Relaxed structures: R3m InSe(0001) on Pm-3m SrZrO3(100)

6 cells of InSe(0001) on 5 of SrZrO3(100), with [1-210] along [010]; the film is strained by +2.9% and −1.0% in the plane and −0.5% along its normal. The learned potential PET-MAD placed the film on the substrate, for up to three pairs of terminations. DFT then relaxed up to 6 Å on each side of the interface, with the rest of the substrate held and the rest of the film rigid, and the same atoms of each slab alone.

The interface (36 In, 75 O, 36 Se, 25 Sr and 25 Zr atoms), relaxed in r2SCAN+rVV10:
197
Lattice="4.1398 0 0 0 20.6991 0 0 0 57.6" pbc="T T F"
O 0.002 2.064 7.08
Zr 2.068 2.065 7.067
O 2.075 4.136 7.079
O 0.002 6.204 7.08
Zr 2.068 6.205 7.067
O 2.075 8.276 7.079
O 0.002 10.344 7.08
Zr 2.068 10.345 7.067
O 2.075 12.415 7.079
O 0.002 14.483 7.08
Zr 2.068 14.485 7.067
O 2.075 16.555 7.079
O 0.002 18.623 7.08
Zr 2.068 18.624 7.067
O 2.075 20.695 7.079
Sr 4.132 4.134 8.9
Sr 4.132 8.274 8.9
Sr 4.132 12.414 8.9
Sr 4.132 16.554 8.9
Sr 4.132 20.694 8.9
O 2.075 2.068 9.02
O 2.075 6.208 9.02
O 2.075 10.348 9.02
O 2.075 14.487 9.02
O 2.075 18.627 9.02
O 2.084 -0.001 11.109
O 0.004 2.07 11.107
Zr 2.071 2.069 11.112
O 2.084 4.139 11.109
O 0.004 6.21 11.107
Zr 2.071 6.209 11.112
O 2.084 8.279 11.109
O 0.004 10.35 11.107
Zr 2.071 10.349 11.112
O 2.084 12.419 11.109
O 0.004 14.489 11.107
Zr 2.071 14.489 11.112
O 2.084 16.558 11.109
O 0.004 18.629 11.107
Zr 2.071 18.628 11.112
Sr 0 0 13.158
O 2.07 2.07 13.158
Sr 0 4.14 13.158
O 2.07 6.21 13.158
Sr 0 8.28 13.158
O 2.07 10.35 13.158
Sr 0 12.419 13.158
O 2.07 14.489 13.158
Sr 0 16.559 13.158
O 2.07 18.629 13.158
O 2.07 0 15.228
O 0 2.07 15.228
Zr 2.07 2.07 15.228
O 2.07 4.14 15.228
O 0 6.21 15.228
Zr 2.07 6.21 15.228
O 2.07 8.28 15.228
O 0 10.35 15.228
Zr 2.07 10.35 15.228
O 2.07 12.419 15.228
O 0 14.489 15.228
Zr 2.07 14.489 15.228
O 2.07 16.559 15.228
O 0 18.629 15.228
Zr 2.07 18.629 15.228
Sr 0 0 17.297
O 2.07 2.07 17.297
Sr 0 4.14 17.297
O 2.07 6.21 17.297
Sr 0 8.28 17.297
O 2.07 10.35 17.297
Sr 0 12.419 17.297
O 2.07 14.489 17.297
Sr 0 16.559 17.297
O 2.07 18.629 17.297
O 2.07 0 19.367
O 0 2.07 19.367
Zr 2.07 2.07 19.367
O 2.07 4.14 19.367
O 0 6.21 19.367
Zr 2.07 6.21 19.367
O 2.07 8.28 19.367
O 0 10.35 19.367
Zr 2.07 10.35 19.367
O 2.07 12.419 19.367
O 0 14.489 19.367
Zr 2.07 14.489 19.367
O 2.07 16.559 19.367
O 0 18.629 19.367
Zr 2.07 18.629 19.367
Sr 0 8.255 21.291
Sr 4.139 20.664 21.308
O 2.04 1.897 21.444
Sr 4.118 3.987 21.44
O 2.105 6.513 21.42
O 2.065 10.23 21.443
Sr 4.109 12.306 21.424
O 2.077 14.652 21.397
Sr 4.107 16.403 21.369
O 2.13 18.837 21.449
O 2.063 4.147 23.107
O 2.047 12.425 23.195
O 4.117 14.522 23.436
O 2.077 16.571 23.42
O 4.096 2.094 23.5
O 0.01 6.232 23.462
Zr 2.062 6.16 23.47
O 4.115 10.347 23.519
Zr 2.029 14.446 23.492
Zr 2.071 18.604 23.525
O 0.029 18.738 23.475
Zr 2.022 2.068 23.591
Zr 2.041 10.334 23.583
O 2.041 8.283 23.816
O 2.036 0.021 23.904
Sr 4.048 4.117 25.346
Sr 4.084 8.026 25.261
Sr 4.087 12.359 25.301
Sr 3.966 16.452 25.281
Sr 4.068 20.45 25.325
O 1.994 2.627 25.532
O 2.216 6.064 25.519
O 2.058 10.849 25.545
O 2.114 14.491 25.513
O 2.343 18.457 25.575
Se 2.903 1.762 28.356
Se 0.802 5.211 28.412
Se 2.871 8.678 28.398
Se 2.892 15.641 28.419
Se 0.816 19.072 28.406
Se 0.817 12.174 28.453
In 0.82 2.851 29.642
In 2.882 6.325 29.643
In 0.793 9.82 29.646
In 2.899 13.317 29.67
In 0.808 16.754 29.68
In 2.902 20.166 29.68
In 0.815 2.906 32.439
In 2.875 6.359 32.44
In 0.812 9.814 32.448
In 2.875 13.274 32.454
In 0.815 16.725 32.458
In 2.874 20.163 32.454
Se 2.88 1.8 33.691
Se 0.81 5.25 33.691
Se 2.88 8.699 33.691
Se 0.81 12.149 33.691
Se 2.88 15.599 33.691
Se 0.81 19.049 33.691
Se 0.809 0.664 36.794
Se 2.88 4.114 36.794
Se 0.809 7.564 36.794
Se 2.88 11.014 36.794
Se 0.809 14.463 36.794
Se 2.88 17.913 36.794
In 2.879 1.782 38.041
In 0.809 5.232 38.041
In 2.879 8.682 38.041
In 0.809 12.131 38.041
In 2.879 15.581 38.041
In 0.809 19.031 38.041
In 2.88 1.768 40.834
In 0.81 5.218 40.834
In 2.88 8.668 40.834
In 0.81 12.118 40.834
In 2.88 15.568 40.834
In 0.81 19.017 40.834
Se 0.81 0.65 42.08
Se 2.88 4.099 42.08
Se 0.81 7.549 42.08
Se 2.88 10.999 42.08
Se 0.81 14.449 42.08
Se 2.88 17.899 42.08
Se 0.809 2.964 45.183
Se 2.88 6.414 45.183
Se 0.809 9.864 45.183
Se 2.88 13.313 45.183
Se 0.809 16.763 45.183
Se 2.88 20.213 45.183
In 0.809 0.632 46.43
In 2.879 4.082 46.43
In 0.809 7.532 46.43
In 2.879 10.982 46.43
In 0.809 14.431 46.43
In 2.879 17.881 46.43
In 0.82 0.632 49.23
In 2.89 4.082 49.23
In 0.82 7.531 49.23
In 2.89 10.981 49.23
In 0.82 14.431 49.23
In 2.89 17.881 49.23
Se 0.82 2.964 50.478
Se 2.889 6.413 50.478
Se 0.82 9.863 50.478
Se 2.889 13.313 50.478
Se 0.82 16.763 50.478
Se 2.889 20.213 50.478

The strained slab of R3m InSe(0001) alone (36 In and 36 Se atoms), relaxed in r2SCAN+rVV10:
72
Lattice="4.1398 0 0 0 20.6991 0 0 0 35.84" pbc="T T F"
Se 2.87 1.79 6.882
Se 0.799 5.239 6.882
Se 2.871 8.689 6.883
Se 0.799 12.14 6.883
Se 2.87 15.591 6.885
Se 0.801 19.041 6.882
In 0.801 2.907 8.133
In 2.869 6.357 8.131
In 0.8 9.807 8.133
In 2.869 13.258 8.133
In 0.801 16.708 8.132
In 2.872 20.157 8.133
In 0.791 2.911 10.927
In 2.861 6.361 10.926
In 0.791 9.811 10.926
In 2.861 13.261 10.928
In 0.791 16.712 10.927
In 2.86 20.161 10.926
Se 2.861 1.795 12.171
Se 0.791 5.244 12.171
Se 2.861 8.694 12.171
Se 0.791 12.144 12.171
Se 2.861 15.594 12.171
Se 0.791 19.044 12.171
Se 0.791 0.659 15.274
Se 2.861 4.109 15.274
Se 0.791 7.559 15.274
Se 2.861 11.008 15.274
Se 0.791 14.458 15.274
Se 2.861 17.908 15.274
In 2.86 1.777 16.521
In 0.79 5.227 16.521
In 2.86 8.677 16.521
In 0.79 12.126 16.521
In 2.86 15.576 16.521
In 0.79 19.026 16.521
In 2.861 1.763 19.314
In 0.791 5.213 19.314
In 2.861 8.663 19.314
In 0.791 12.113 19.314
In 2.861 15.562 19.314
In 0.791 19.012 19.314
Se 0.791 0.645 20.561
Se 2.861 4.094 20.561
Se 0.791 7.544 20.561
Se 2.861 10.994 20.561
Se 0.791 14.444 20.561
Se 2.861 17.894 20.561
Se 0.791 2.959 23.664
Se 2.861 6.409 23.664
Se 0.791 9.858 23.664
Se 2.861 13.308 23.664
Se 0.791 16.758 23.664
Se 2.861 20.208 23.664
In 0.79 0.627 24.911
In 2.86 4.077 24.911
In 0.79 7.527 24.911
In 2.86 10.976 24.911
In 0.79 14.426 24.911
In 2.86 17.876 24.911
In 0.801 0.627 27.71
In 2.871 4.077 27.71
In 0.801 7.526 27.71
In 2.871 10.976 27.71
In 0.801 14.426 27.71
In 2.871 17.876 27.71
Se 0.801 2.959 28.958
Se 2.87 6.408 28.958
Se 0.801 9.858 28.958
Se 2.87 13.308 28.958
Se 0.801 16.758 28.958
Se 2.87 20.208 28.958

The interface (36 In, 75 O, 36 Se, 25 Sr and 25 Zr atoms), relaxed in r2SCAN+rVV10:
197
Lattice="4.1398 0 0 0 20.6991 0 0 0 57.6" pbc="T T F"
O 2.052 2.053 6.989
O 2.052 6.193 6.989
O 2.052 10.333 6.989
O 2.052 14.473 6.989
O 2.052 18.613 6.989
Sr 0.012 0.011 7.3
Sr 0.012 4.151 7.3
Sr 0.012 8.29 7.3
Sr 0.012 12.43 7.3
Sr 0.012 16.57 7.3
Zr 2.069 2.069 9.014
Zr 2.069 6.209 9.014
Zr 2.069 10.349 9.014
Zr 2.069 14.488 9.014
Zr 2.069 18.628 9.014
O 4.137 2.063 9.071
O 2.067 4.137 9.07
O 4.137 6.203 9.071
O 2.067 8.277 9.07
O 4.137 10.342 9.071
O 2.067 12.416 9.07
O 4.137 14.482 9.071
O 2.067 16.556 9.07
O 4.137 18.622 9.071
O 2.067 20.696 9.07
O 2.069 2.069 11.146
O 2.069 6.209 11.146
O 2.069 10.348 11.146
O 2.069 14.488 11.146
O 2.069 18.628 11.146
Sr 0 4.137 11.206
Sr 0 8.277 11.206
Sr 0 12.417 11.206
Sr 0 16.557 11.206
Sr 0 20.697 11.206
O 2.07 0 13.201
O 0 2.07 13.201
Zr 2.07 2.07 13.201
O 2.07 4.14 13.201
O 0 6.21 13.201
Zr 2.07 6.21 13.201
O 2.07 8.28 13.201
O 0 10.35 13.201
Zr 2.07 10.35 13.201
O 2.07 12.419 13.201
O 0 14.489 13.201
Zr 2.07 14.489 13.201
O 2.07 16.559 13.201
O 0 18.629 13.201
Zr 2.07 18.629 13.201
Sr 0 0 15.271
O 2.07 2.07 15.271
Sr 0 4.14 15.271
O 2.07 6.21 15.271
Sr 0 8.28 15.271
O 2.07 10.35 15.271
Sr 0 12.419 15.271
O 2.07 14.489 15.271
Sr 0 16.559 15.271
O 2.07 18.629 15.271
O 2.07 0 17.341
O 0 2.07 17.341
Zr 2.07 2.07 17.341
O 2.07 4.14 17.341
O 0 6.21 17.341
Zr 2.07 6.21 17.341
O 2.07 8.28 17.341
O 0 10.35 17.341
Zr 2.07 10.35 17.341
O 2.07 12.419 17.341
O 0 14.489 17.341
Zr 2.07 14.489 17.341
O 2.07 16.559 17.341
O 0 18.629 17.341
Zr 2.07 18.629 17.341
Sr 0 0 19.411
O 2.07 2.07 19.411
Sr 0 4.14 19.411
O 2.07 6.21 19.411
Sr 0 8.28 19.411
O 2.07 10.35 19.411
Sr 0 12.419 19.411
O 2.07 14.489 19.411
Sr 0 16.559 19.411
O 2.07 18.629 19.411
O 2.07 12.415 21.237
O 2.069 0.013 21.31
O 2.069 4.126 21.259
O 4.139 6.283 21.445
O 0 18.537 21.407
Zr 2.069 2.07 21.463
Zr 2.07 6.186 21.46
O 4.139 10.293 21.484
Zr 2.069 10.368 21.47
Zr 2.069 14.465 21.473
O 4.139 14.525 21.489
Zr 2.07 18.641 21.457
O 4.139 2.075 21.586
O 2.069 8.278 21.697
O 2.069 16.549 21.698
O 2.07 5.735 23.505
O 2.068 10.738 23.549
O 2.072 19.017 23.5
O 2.068 2.153 23.587
Sr 0 4.052 23.627
Sr 4.139 8.293 23.582
O 2.068 14.105 23.551
Sr 4.139 16.535 23.593
Sr 0.001 0.064 23.698
Sr 4.138 12.424 23.666
O 2.069 8.264 25.115
O 2.069 16.561 25.173
O 0 6.259 25.313
O 0.001 18.586 25.295
O 4.138 2.074 25.429
Zr 2.07 6.166 25.408
O 4.138 10.288 25.443
O 4.138 14.519 25.437
Zr 2.071 18.655 25.415
Zr 2.068 10.357 25.48
Zr 2.068 14.459 25.497
Zr 2.068 2.093 25.594
O 2.068 0.006 25.707
O 2.067 4.147 25.851
O 2.066 12.409 25.857
Se 4.109 12.165 28.438
Se 4.104 5.305 28.458
Se 2.037 8.752 28.499
Se 2.036 15.553 28.512
Se 4.099 19.043 28.494
Se 2.033 1.837 28.61
In 2.034 6.392 29.75
In 4.107 9.88 29.745
In 2.039 13.184 29.74
In 4.104 16.698 29.733
In 4.102 3.028 29.768
In 2.031 20.154 29.76
In 4.105 2.941 32.545
In 2.035 6.393 32.541
In 4.105 9.836 32.533
In 2.035 13.276 32.526
In 4.105 16.724 32.533
In 2.034 20.182 32.547
Se 2.035 1.818 33.778
Se 4.105 5.268 33.778
Se 2.035 8.718 33.778
Se 4.105 12.168 33.778
Se 2.035 15.618 33.778
Se 4.105 19.067 33.778
Se 4.104 0.682 36.881
Se 2.034 4.132 36.881
Se 4.104 7.582 36.881
Se 2.034 11.032 36.881
Se 4.104 14.482 36.881
Se 2.034 17.932 36.881
In 2.034 1.8 38.128
In 4.104 5.25 38.128
In 2.034 8.7 38.128
In 4.104 12.15 38.128
In 2.034 15.6 38.128
In 4.104 19.05 38.128
In 2.035 1.787 40.921
In 4.105 5.236 40.921
In 2.035 8.686 40.921
In 4.105 12.136 40.921
In 2.035 15.586 40.921
In 4.105 19.036 40.921
Se 4.105 0.668 42.168
Se 2.035 4.118 42.168
Se 4.105 7.568 42.168
Se 2.035 11.018 42.168
Se 4.105 14.468 42.168
Se 2.035 17.918 42.168
Se 4.104 2.982 45.27
Se 2.034 6.432 45.27
Se 4.104 9.882 45.27
Se 2.034 13.332 45.27
Se 4.104 16.782 45.27
Se 2.034 20.232 45.27
In 4.104 0.65 46.518
In 2.034 4.1 46.518
In 4.104 7.55 46.518
In 2.034 11 46.518
In 4.104 14.45 46.518
In 2.034 17.9 46.518
In 4.115 0.65 49.317
In 2.045 4.1 49.317
In 4.115 7.55 49.317
In 2.045 11 49.317
In 4.115 14.45 49.317
In 2.045 17.899 49.317
Se 4.114 2.982 50.565
Se 2.045 6.432 50.565
Se 4.114 9.882 50.565
Se 2.045 13.332 50.565
Se 4.114 16.782 50.565
Se 2.045 20.231 50.565
